Relaxed surfaces of MgH2 (Cmce)

Miller indices refer to the conventional cell with roughly a = 3.0 Å, b = 5.2 Å, c = 9.1 Å. A slab's termination, or an adsorbate's site, needn't be the most stable one. Unless it was free, the lattice is the bulk crystal's, which may come from another functional.

A (001) slab (8 H and 4 Mg atoms), relaxed in r2SCAN:
12
Lattice="3.0026 0 0 -1.4915 2.606 0 0 0 29.9198" pbc="T T F"
H 2.26 0.431 7.169
Mg 0.762 1.299 8.088
H -0.738 2.169 9.006
H 1.498 0.872 11.75
Mg 2.997 0.003 12.668
H 0.002 1.74 13.586
H 2.249 0.437 16.334
Mg 0.75 1.306 17.252
H -0.749 2.175 18.17
H 1.51 0.866 20.914
Mg -1.485 2.602 21.832
H 0.012 1.734 22.751
